Relaxed surfaces of Mn3TeO6 (R-3)

Miller indices refer to the conventional cell with roughly a = 8.9 Å, c = 10.7 Å. A slab's termination, or an adsorbate's site, needn't be the most stable one. Unless it was free, the lattice is the bulk crystal's, which may come from another functional.

A (0001) slab (36 Mn, 72 O and 12 Te atoms, net moment 2 μB), relaxed in r2SCAN+U:
120
Lattice="8.8853 0 0 0 15.3898 0 0 0 24.9936" pbc="T T F"
Te 8.795 5.14 7.16
O 3.312 1.472 7.773
O 1.551 9.829 7.811
O 3.879 4.23 7.999
O 7.759 8.911 8.031
O 8.358 11.796 8.025
O 6.082 2.269 8.065
O 0.418 3.625 8.126
O 1.037 6.252 8.152
O 7.319 5.451 8.284
Mn 1.474 1.744 8.574
Mn 2.162 8.098 8.617
Mn 6.547 0.335 8.73
Mn 5.918 9.56 8.716
O 4.972 11.269 8.669
Mn 0.89 13.124 8.705
O 5.346 14.178 8.683
Mn 5.205 5.555 8.773
O 2.886 13.009 8.753
Te 4.366 2.577 8.872
Te 0.036 10.2 8.891
Mn 3.29 11.239 9.327
Mn 6.478 12.556 9.283
Mn 3.704 14.62 9.318
Mn 2.212 4.865 9.422
O 8.42 1.407 9.473
Mn 7.461 3.275 9.453
Mn 7.95 7.273 9.477
O 5.836 7.483 9.529
O 8.07 14.189 9.458
O 1.66 15.22 9.544
O 3.398 6.583 9.564
O 3.733 9.17 9.617
O 4.732 1.009 9.996
O 2.724 2.889 9.958
O 0.613 8.618 9.992
O 1.266 11.316 9.976
O 5.425 3.807 10.055
O 7.411 10.48 10.091
Te 0.08 15.366 10.681
Te 4.366 7.763 10.772
O 7.907 3.839 11.434
O 1.621 4.95 11.465
O 8.226 6.643 11.48
O 3.509 11.483 11.471
O 6.092 12.637 11.459
O 3.793 14.303 11.454
O 7.385 0.222 11.778
O 0.952 1.182 11.914
O 4.98 6.294 11.879
O 5.398 8.913 11.904
O 0.591 13.945 11.864
Mn 5.234 0.453 11.969
Mn 2.274 2.849 12.008
Mn 5.804 4.31 12.043
O 2.911 7.926 12.006
Mn 0.808 8.275 12.044
Mn 6.717 10.632 12.026
Mn 1.418 11.965 11.983
Te 8.882 5.131 12.504
Te 4.466 12.813 12.497
Mn 8.081 1.993 12.955
O 5.966 2.299 13.022
Mn 3.078 5.942 12.972
Mn 6.625 7.421 12.964
Mn 3.659 9.81 13.025
Mn 7.512 13.702 12.982
Mn 2.188 14.989 12.989
O 3.472 1.334 13.12
O 3.903 3.95 13.111
O 7.971 9.087 13.133
O 8.32 11.726 13.07
O 1.525 10.083 13.162
O 0.645 3.623 13.533
O 7.251 5.31 13.537
O 2.827 12.984 13.522
O 5.426 14.161 13.505
O 0.965 6.426 13.572
O 5.115 11.337 13.564
Te 4.5 2.493 14.243
Te 8.873 10.358 14.293
O 8.335 1.587 14.989
O 3.432 6.393 14.977
O 6.113 7.399 14.995
O 3.934 9.168 14.972
O 7.631 14.323 15.024
O 1.489 14.917 14.962
O 5.095 1.075 15.42
O 5.487 3.673 15.439
O 3.039 2.792 15.481
Mn 0.935 2.987 15.539
Mn 1.428 7.026 15.531
O 0.567 8.949 15.53
O 7.353 10.492 15.463
O 0.864 11.632 15.451
Mn 6.652 5.42 15.559
Mn 5.189 11.014 15.735
Mn 2.418 13.045 15.693
Mn 5.636 14.365 15.664
Te 8.853 0.009 16.14
Te 4.478 7.693 16.099
Mn 2.99 0.644 16.239
O 3.808 14.243 16.164
Mn 6.746 2.159 16.333
Mn 3.687 4.706 16.278
Mn 7.407 8.552 16.316
Mn 2.337 9.92 16.33
O 3.313 11.596 16.371
Mn 7.996 12.511 16.384
O 6.029 12.734 16.39
O 7.859 4.016 16.818
O 1.569 4.798 16.761
O 8.453 6.655 16.779
O 1.178 1.297 16.923
O 5.036 6.071 16.999
O 2.799 7.962 16.997
O 5.544 8.907 17.091
O 0.484 13.857 17.099
O 7.347 0.466 17.192
Te 0.061 5.168 17.81

A (0001) slab (36 Mn, 72 O and 12 Te atoms), relaxed in r2SCAN+U with the first 40 atoms held:
120
Lattice="8.8853 0 0 0 15.3898 0 0 0 24.2476" pbc="T T F"
O 3.424 1.291 10.711
O 6.055 2.32 10.711
O 3.848 4.084 10.711
O 7.867 8.986 10.711
O 1.612 10.015 10.711
O 8.291 11.779 10.711
O 0.578 3.721 11.154
O 7.376 5.334 11.154
O 0.931 6.335 11.154
O 5.02 11.416 11.154
O 2.934 13.029 11.154
O 5.374 14.03 11.154
Mn 6.709 0.294 11.251
Mn 1.343 1.738 11.251
Mn 5.276 5.663 11.251
Mn 2.266 7.989 11.251
Mn 5.786 9.433 11.251
Mn 0.833 13.358 11.251
Te 4.443 2.565 11.751
Te 0 10.26 11.751
O 8.308 1.409 12.347
Mn 7.542 3.392 12.251
Mn 2.176 4.836 12.251
O 3.511 6.49 12.347
Mn 8.052 7.162 12.251
O 5.952 7.491 12.347
O 3.865 9.104 12.347
Mn 3.1 11.087 12.251
Mn 6.619 12.531 12.251
O 7.954 14.185 12.347
Mn 3.609 14.857 12.251
O 1.509 15.186 12.347
O 5.037 1.046 12.79
O 2.83 2.81 12.79
O 5.461 3.839 12.79
O 0.594 8.741 12.79
O 7.273 10.505 12.79
O 1.018 11.534 12.79
Te 0 0 13.536
Te 4.443 7.695 13.536
O 8.685 1.702 7.184
O 3.288 6.594 7.193
O 6.114 7.309 7.211
O 4.242 9.397 7.184
O 7.73 14.289 7.193
O 1.671 15.003 7.211
O 2.698 2.719 7.87
Mn 6.535 5.474 7.936
O 7.141 10.414 7.87
Mn 2.093 13.169 7.936
O 5.524 3.79 7.967
Mn 1.457 7.02 7.965
O 1.081 11.485 7.967
Mn 5.9 14.715 7.965
Te 0.054 0.038 8.115
O 4.976 1.114 8.059
Mn 0.857 3.029 8.067
Te 4.497 7.733 8.115
O 0.534 8.809 8.059
Mn 5.3 10.724 8.067
Mn 3.155 1.014 8.557
Mn 6.369 2.307 8.613
Mn 3.694 4.433 8.555
Mn 7.598 8.709 8.557
Mn 1.927 10.002 8.613
Mn 8.137 12.128 8.555
O 1.475 4.849 8.746
O 5.918 12.544 8.746
O 8.044 3.758 8.819
O 8.251 6.487 8.781
O 3.601 11.452 8.819
O 3.808 14.181 8.781
O 7.353 0.577 9.207
O 2.911 8.272 9.207
O 1.228 1.138 9.281
O 4.855 6.201 9.279
O 5.67 8.832 9.281
O 0.413 13.896 9.279
Te 8.868 5.123 9.986
Te 4.426 12.818 9.986
O 7.868 3.911 14.223
O 3.426 11.606 14.223
O 1.634 4.879 14.259
O 8.328 6.686 14.259
O 6.077 12.574 14.259
O 3.886 14.381 14.259
O 7.393 0.25 14.732
O 0.974 1.156 14.741
O 4.967 6.262 14.733
O 2.95 7.945 14.732
O 5.416 8.851 14.741
O 0.524 13.957 14.733
Mn 2.218 2.862 14.844
Mn 6.661 10.557 14.844
Mn 5.285 0.586 14.861
Mn 5.783 4.275 14.86
Mn 0.843 8.281 14.861
Mn 1.34 11.97 14.86
Te 0.009 5.146 15.371
Te 4.452 12.841 15.371
Mn 7.985 2.211 15.605
Mn 2.969 5.917 15.625
Mn 6.735 7.306 15.596
Mn 3.542 9.906 15.605
Mn 7.411 13.612 15.625
Mn 2.293 15.001 15.596
O 5.934 2.369 15.842
O 1.491 10.064 15.842
O 3.488 1.337 15.991
O 3.908 4.064 16.041
O 7.931 9.032 15.991
O 8.35 11.759 16.041
O 0.558 3.54 16.264
O 7.248 5.439 16.298
O 1.093 6.407 16.315
O 5 11.235 16.264
O 2.805 13.134 16.298
O 5.535 14.102 16.315
Te 4.257 2.595 17.242
Te 8.699 10.29 17.242

A (11-20) slab (36 Mn, 72 O and 12 Te atoms), relaxed in r2SCAN+U:
120
Lattice="6.2506 0 0 0.259 17.5856 0 0 0 28.8257" pbc="T T F"
O 3.104 13.849 7.371
Mn 4.85 14.506 7.925
Mn 2.104 15.442 7.962
O 3.95 16.255 8.492
O 3.94 1.379 8.612
O 0.605 11.937 8.645
Mn 2.937 12.24 8.601
O 0.79 3.116 8.678
O 0.434 14.745 8.889
O 4.127 10.615 8.963
O 0.623 5.947 9.064
O 1.658 17.464 9.093
Mn 6.062 1.365 9.169
Mn 2.867 3.045 9.164
O 1.364 9.266 9.342
Mn 6.022 10.274 9.366
O 4.486 4.284 9.492
O 4.636 13.309 9.653
Te 3.258 0 9.774
Te 3.262 8.891 9.76
Te 0.089 4.42 9.932
Te 0.246 13.178 10.083
O 2.099 13.112 10.521
O 5.049 0.066 10.589
Mn 0.529 7.441 10.577
O 5.312 8.954 10.55
O 1.906 4.176 10.841
Mn 0.659 16.311 10.79
O 2.762 1.408 11.004
O 2.657 7.288 10.983
O 6.125 2.765 11.12
Mn 3.593 5.487 11.086
O 2.956 16.219 11.058
O 6.231 11.626 11.173
Mn 3.726 14.2 11.306
O 5.762 5.54 11.411
O 2.988 9.829 11.442
O 6.082 14.454 11.479
Mn 4.643 1.715 12.157
Mn 1.518 2.819 12.152
Mn 4.863 10.429 12.241
Mn 1.826 11.399 12.181
O 3.722 12.127 12.869
O 0.88 16.589 12.886
O 3.298 3.104 12.952
O 0.63 7.661 12.958
Mn 2.823 7.82 13.003
O 3.655 5.839 13.218
Mn 3.061 16.666 13.179
O 3.802 14.75 13.347
O 0.475 1.751 13.467
Mn 5.969 5.738 13.477
O 0.483 10.383 13.569
Mn 6.192 14.573 13.59
O 4.47 0.272 13.713
O 4.491 8.916 13.817
O 1.482 13.164 13.814
O 1.333 4.491 13.963
Te 0.05 0.074 14.375
Te 3.19 4.396 14.413
Te 6.33 8.718 14.45
Te 3.319 13.189 14.412
O 5.047 4.301 14.862
O 5.157 13.214 15.01
O 2.148 17.461 15.007
O 1.91 8.52 15.112
Mn 0.447 11.804 15.234
Mn 0.41 3.054 15.348
O 6.156 15.994 15.256
O 5.905 7.041 15.358
O 2.837 11.628 15.478
O 2.724 2.953 15.608
Mn 3.577 9.711 15.645
Mn 3.556 0.973 15.822
O 5.75 1.131 15.867
O 3.082 5.688 15.873
O 5.758 9.789 15.939
O 2.916 14.25 15.956
Mn 4.813 14.979 16.644
Mn 1.775 15.949 16.583
Mn 4.861 5.973 16.673
Mn 1.736 7.077 16.668
O 0.556 11.923 17.346
O 0.618 3.253 17.414
O 3.65 16.549 17.383
Mn 2.913 12.177 17.519
Mn 2.787 3.306 17.739
O 0.255 6.027 17.705
O 0.408 14.751 17.652
O 3.722 1.504 17.842
O 3.618 7.384 17.822
O 3.682 10.159 17.767
O 4.473 4.616 17.984
Mn 5.979 10.067 18.035
Mn 5.85 1.352 18.248
O 1.331 8.726 18.237
O 4.54 13.266 18.304
O 1.327 17.424 18.274
Te 6.393 13.199 18.741
Te 6.29 4.372 18.893
Te 3.122 8.792 19.051
Te 3.376 17.487 19.065
O 2.002 13.068 19.172
O 1.894 4.508 19.333
Mn 0.617 16.104 19.459
O 5.275 17.113 19.483
Mn 3.512 5.747 19.661
Mn 0.318 7.427 19.657
O 4.98 8.914 19.732
O 5.756 2.845 19.761
O 6.205 11.633 19.936
O 2.512 15.763 19.862
O 5.589 5.676 20.148
O 2.44 7.413 20.214
Mn 3.702 14.138 20.224
O 6.033 14.441 20.179
O 2.688 10.123 20.333
Mn 4.535 10.936 20.863
Mn 1.788 11.872 20.9
O 3.535 12.529 21.454

A (10-11) slab (12 Mn, 24 O and 4 Te atoms), relaxed in r2SCAN+U with the first 16 atoms held:
40
Lattice="6.2506 0 0 -0.0647 6.2503 0 0 0 25.9212" pbc="T T F"
Mn 0.362 3.587 10.55
O 0.309 5.807 10.816
Mn 4.768 0.411 11.723
O 2.797 1.379 11.675
O 5.031 2.791 11.695
Te 3.19 3.223 12.103
O 1.35 3.656 12.511
O 3.583 5.068 12.531
Mn 1.612 6.035 12.483
O 6.071 0.64 13.39
Mn 6.018 2.859 13.656
O 3.642 2.835 13.943
O 1.9 6.091 14.7
O 5.803 4.54 14.943
Mn 3.583 4.805 14.911
Te 0.129 0.131 15.228
O 5.679 0.826 7.309
O 3.728 2.918 7.795
Mn 5.505 2.616 7.882
O 1.831 6.096 8.485
O 5.842 4.422 8.599
Mn 3.395 4.746 8.694
Te 0.069 0.038 8.944
Mn 2.829 1.659 9.192
O 0.535 1.951 9.263
O 4.465 0.232 9.568
O 2.695 3.605 10.273
O 0.62 1.984 15.498
Mn 2.842 1.758 15.56
O 4.54 0.413 15.708
O 2.946 3.645 16.606
Mn 0.239 3.524 16.919
O 0.306 5.953 17.114
O 2.662 1.259 17.691
Mn 4.788 0.552 17.866
O 5.066 2.566 17.974
Mn 1.961 5.791 18.094
Te 3.255 3.219 18.491
O 1.338 4.12 18.583
O 3.682 5.231 18.665

A (01-12) slab (36 Mn, 72 O and 12 Te atoms), relaxed in r2SCAN+U with the first 48 atoms held:
120
Lattice="8.8853 0 0 0 12.5012 0 0 0 27.386" pbc="T T F"
Mn 2.266 1.742 11.41
Mn 2.266 7.992 11.41
O 7.867 2.868 11.536
O 3.511 6.135 11.453
O 7.867 9.118 11.536
O 3.511 12.386 11.453
Mn 8.052 0.491 11.758
Mn 8.052 6.742 11.758
O 5.952 0.706 12.025
O 5.952 6.957 12.025
O 1.612 3.713 12.124
O 1.612 9.963 12.124
Mn 5.786 2.926 12.234
Mn 5.786 9.177 12.234
O 3.865 2.03 12.947
O 3.865 8.281 12.947
Te 4.443 0.194 13.117
O 0.594 1.479 13.103
Te 0 3.32 13.117
O 8.291 5.16 13.132
Te 4.443 6.445 13.117
O 0.594 7.73 13.103
Te 0 9.57 13.117
O 8.291 11.411 13.132
O 5.02 4.609 13.288
O 5.02 10.86 13.288
Mn 3.1 3.713 14.001
Mn 3.1 9.963 14.001
O 7.273 2.927 14.111
O 7.273 9.177 14.111
O 2.934 5.933 14.21
O 2.934 12.184 14.21
Mn 0.833 6.148 14.477
Mn 0.833 12.398 14.477
O 1.018 3.771 14.699
O 1.018 10.022 14.699
O 5.374 0.504 14.782
Mn 6.619 4.898 14.825
O 5.374 6.754 14.782
Mn 6.619 11.148 14.825
Mn 6.709 1.806 15.806
O 7.954 6.2 15.85
Mn 6.709 8.057 15.806
O 7.954 12.451 15.85
O 3.424 2.933 15.933
O 3.424 9.183 15.933
Mn 3.609 0.556 16.154
Mn 3.609 6.806 16.154
O 3.372 2.931 7.382
O 3.372 9.182 7.382
Mn 3.724 0.654 7.649
O 1.768 0.959 7.645
Mn 3.724 6.905 7.649
O 1.768 7.21 7.645
O 6.196 3.805 7.899
O 6.196 10.056 7.899
Mn 1.593 2.761 8.178
Mn 1.593 9.012 8.178
Te 0.073 0.175 8.555
Te 0.073 6.425 8.555
O 8.789 2.14 8.819
Te 4.622 3.417 8.791
O 3.943 5.249 8.782
O 8.789 8.391 8.819
Te 4.622 9.667 8.791
O 3.943 11.5 8.782
O 1.03 4.497 8.872
O 1.03 10.748 8.872
O 4.997 1.541 8.964
O 4.997 7.792 8.964
Mn 7.579 3.684 9.562
Mn 7.579 9.934 9.562
O 7.571 5.893 9.906
O 7.571 12.144 9.906
O 2.979 3.129 9.955
O 2.979 9.38 9.955
Mn 5.444 6.114 10.119
Mn 5.444 12.364 10.119
O 1.183 0.291 10.251
Mn 2.217 4.912 10.339
O 1.183 6.541 10.251
Mn 2.217 11.163 10.339
O 5.538 3.896 10.427
O 5.538 10.147 10.427
O 1.477 0.79 16.434
O 1.477 7.041 16.434
O 6.066 3.733 16.46
O 6.066 9.984 16.46
Mn 1.301 2.984 16.613
Mn 1.301 9.235 16.613
O 8.27 2.115 17.398
O 3.869 5.204 17.428
O 8.27 8.366 17.398
O 3.869 11.454 17.428
Te 4.471 3.378 17.495
Te 4.471 9.628 17.495
Te 8.844 0.27 17.575
O 4.963 1.522 17.551
Te 8.844 6.52 17.575
O 4.963 7.773 17.551
O 0.556 4.664 17.708
O 0.556 10.914 17.708
Mn 7.437 3.849 18.219
Mn 7.437 10.099 18.219
O 2.806 3.105 18.547
O 7.298 5.951 18.536
O 2.806 9.356 18.547
O 7.298 12.202 18.536
O 5.504 3.832 19.028
Mn 2.328 5.087 19.012
Mn 5.28 6.11 18.977
O 5.504 10.083 19.028
Mn 2.328 11.338 19.012
Mn 5.28 12.361 18.977
O 1.027 0.572 19.134
O 1.027 6.822 19.134
Mn 2.701 1.571 19.754
Mn 2.701 7.822 19.754
O 3.639 6.223 20.097
O 3.639 12.473 20.097

A (11-23) slab (24 Mn, 48 O and 8 Te atoms, net moment 0.3 μB), relaxed in r2SCAN+U with the first 32 atoms held:
80
Lattice="6.2506 0 0 0.0647 14.0344 0 0 0 25.148" pbc="T T F"
O 3.518 2.377 10.534
O 5.941 0.363 10.576
O 5.739 10.213 10.923
Mn 1.547 1.532 11.008
O 4.415 7.943 11.144
Mn 3.519 9.99 11.069
O 3.577 12.185 11.059
Mn 5.954 12.292 11.327
Te 6.251 8.438 11.487
Mn 0.297 4.585 11.648
O 1.836 8.933 11.831
O 2.674 4.691 11.916
Mn 2.732 6.886 11.905
Mn 4.639 1.31 11.967
O 0.512 6.663 12.052
O 2.668 0.465 12.441
O 0.245 2.479 12.399
O 1.285 12.088 12.707
Te 3.125 12.657 12.879
O 4.966 13.226 13.051
O 3.518 10.815 13.317
O 5.941 8.801 13.36
O 5.674 4.617 13.706
O 3.512 6.589 13.842
Mn 1.547 9.97 13.791
O 4.35 2.347 13.928
Mn 3.454 4.394 13.853
Mn 5.889 6.695 14.11
Te 6.186 2.842 14.271
Mn 0.297 13.023 14.431
O 1.771 3.337 14.614
Mn 2.667 1.29 14.689
O 1.279 8.865 7.424
Te 3.268 9.62 7.421
O 0.18 5.922 8.049
O 3.494 7.843 8.049
O 4.996 10.201 8.023
O 5.429 2.024 8.308
O 3.251 3.556 8.272
Mn 1.641 7.082 8.292
Mn 3.561 1.641 8.525
Mn 6.069 3.977 8.51
Te 6.135 0.107 8.608
O 4.189 13.845 8.552
Mn 0.48 10.186 8.738
O 1.841 0.769 9.033
O 2.507 10.461 9.011
Mn 4.898 6.793 9.17
O 0.58 12.206 9.308
Mn 2.66 12.695 9.297
O 2.656 6.024 9.599
O 0.369 8.076 9.677
O 1.208 3.619 10.031
Te 3.054 4.193 10.066
O 4.894 4.784 10.184
Mn 4.693 9.793 14.736
O 2.622 13.108 14.681
O 0.446 1.041 14.848
O 2.692 8.932 15.125
O 0.209 10.934 15.298
O 1.305 6.499 15.561
Te 3.137 7.137 15.629
O 4.989 7.646 15.754
O 3.502 5.278 16.051
O 5.606 2.909 16.167
Mn 5.293 0.971 16.31
O 5.535 13.151 16.371
O 3.521 0.843 16.577
Mn 3.42 12.791 16.566
O 4.361 10.414 16.799
Mn 1.763 4.784 16.904
Mn 0.179 7.305 17.245
Mn 2.626 9.661 17.236
Te 6.247 11.12 17.214
O 2.043 11.468 17.273
O 2.872 7.731 17.432
Mn 4.653 4.281 17.531
O 0.733 9.291 17.51
O 0.105 5.321 17.703
O 2.776 3.886 18.043

A (21-31) slab (48 Mn, 96 O and 16 Te atoms), relaxed in r2SCAN+U:
160
Lattice="12.5012 0 0 -0.1942 13.9174 0 0 0 25.5073" pbc="T T F"
Te 12.127 8.222 7.216
O 6.753 5.833 7.417
O 4.337 7.335 7.562
O 10.353 7.797 7.641
O 0.187 6.519 7.723
O 9.353 4.293 7.772
O 3.484 4.454 7.754
Mn 4.978 5.599 7.88
O 11.209 12.705 7.903
O 2.815 0.458 8.139
O 8.663 0.515 8.106
O 4.973 12.611 8.116
O 11.887 1.849 8.232
Mn 6.563 0.241 8.344
O 5.677 2.141 8.256
Mn 9.63 2.34 8.34
Mn 3.494 2.471 8.311
Mn 1.708 5.167 8.413
Te 3.073 12.574 8.383
Te 9.043 12.553 8.354
Mn 7.704 4.78 8.543
Mn 10.571 5.746 8.462
Mn 0.06 0.07 8.672
Mn 8.793 8.715 8.718
O 0.121 9.257 8.707
O 4.181 10.033 8.82
Mn 3.619 8.221 8.94
Mn 5.864 10.89 8.882
O 6.927 9.396 8.991
O 9.928 10.594 9.012
Mn 11.704 11.268 9.117
O 7.263 12.249 9.228
O 1.713 3.127 9.373
O 0.682 12.446 9.373
O 5.914 4.62 9.533
O 12.032 4.584 9.475
O 7.964 3.055 9.598
O 8.795 6.444 9.568
O 2.72 6.561 9.563
Te 12.4 2.774 9.904
Te 6.095 2.724 10.033
O 9.594 12.955 10.185
O 3.298 12.666 10.288
O 0.343 0.912 10.393
O 6.428 0.859 10.437
O 4.264 2.415 10.484
O 10.596 2.366 10.45
O 2.59 8.769 10.717
O 11.115 7.107 10.826
Mn 0.205 8.489 10.804
O 4.858 7.279 10.949
Mn 6.534 8.595 10.897
O 8.839 8.733 10.935
O 11.791 10.492 10.927
O 5.549 10.619 11.027
Mn 3.392 10.632 11.134
Mn 9.525 10.672 11.155
Mn 7.631 13.383 11.246
Mn 1.359 13.285 11.294
Mn 4.625 0.312 11.441
Mn 2.623 3.274 11.428
Te 9.28 6.905 11.361
Te 3.018 6.969 11.423
Mn 10.858 0.436 11.508
Mn 8.914 3.152 11.522
O 0.442 3.344 11.671
Mn 5.838 5.448 11.703
Mn 12.085 5.381 11.652
O 6.576 3.371 11.776
O 9.737 5.079 11.833
O 3.491 5.162 11.901
O 1.167 6.788 11.855
O 7.431 6.776 11.97
O 1.647 11.367 12.239
O 2.753 0.722 12.273
O 8.9 0.921 12.275
O 7.915 11.481 12.307
O 11.946 12.896 12.374
O 5.753 12.995 12.503
Te 12.301 11.035 12.724
Te 6.062 11.127 12.783
O 0.11 9.167 13.004
O 6.418 9.266 13.133
O 9.657 7.324 13.233
O 3.304 7.522 13.234
O 10.448 10.681 13.2
O 4.215 10.795 13.268
O 11.127 1.468 13.538
O 2.565 3.082 13.606
O 4.89 1.456 13.652
O 8.821 3.165 13.674
O 11.982 4.873 13.732
Mn 0.218 2.797 13.805
O 5.614 4.9 13.836
Mn 6.473 2.863 13.855
Mn 9.644 5.093 13.986
Mn 7.7 7.809 13.999
Te 3.038 1.276 14.084
Te 9.278 1.339 14.147
Mn 3.433 4.97 14.079
Mn 1.431 7.933 14.066
Mn 4.504 8.877 14.213
Mn 10.732 8.779 14.262
Mn 2.47 11.53 14.373
Mn 8.839 11.49 14.352
O 0.313 11.543 14.481
O 1.199 0.966 14.558
O 6.572 11.67 14.58
O 9.525 13.429 14.572
Mn 11.829 13.567 14.61
O 7.442 1.138 14.681
Mn 5.657 13.673 14.703
O 3.272 13.393 14.79
O 1.792 5.83 15.023
O 7.962 5.879 15.057
O 5.714 7.332 15.114
O 12.13 7.386 15.07
O 2.564 9.496 15.219
O 8.77 9.207 15.322
Te -0.039 5.52 15.474
Te 6.157 5.471 15.603
O 3.337 1.683 15.944
O 9.763 1.8 15.939
O 10.593 5.189 15.909
O 0.142 3.625 15.974
O 6.526 3.661 16.033
O 4.344 5.118 16.134
O 5.18 9.716 16.134
O 11.1 9.913 16.28
Mn 6.66 10.894 16.39
O 8.436 11.568 16.496
O 11.436 12.766 16.516
Mn 2.438 0.023 16.568
Mn -0.002 11.272 16.625
O 1.681 12.129 16.687
Mn 5.996 8.175 16.835
O 5.741 12.905 16.8
Mn 9.571 13.447 16.789
Mn 7.987 2.499 17.046
Mn 10.854 3.464 16.964
Mn 4.348 3.077 17.095
Te 2.789 9.588 17.124
Mn 2.562 5.774 17.196
Mn 8.928 5.905 17.167
Mn 11.995 8.003 17.164
Te 9.32 9.609 17.153
O 0.38 6.104 17.251
O 6.67 6.396 17.275
O 9.895 7.73 17.402
O 3.241 7.786 17.368
O 0.889 9.551 17.392
Mn 1.078 2.645 17.627
O 7.154 9.457 17.604
O 9.204 3.951 17.735
O 5.87 1.725 17.785
O 2.573 3.791 17.754
O 8.205 0.447 17.866
O 1.72 0.91 17.945
O 11.805 2.411 18.091
Te 6.43 0.022 18.292
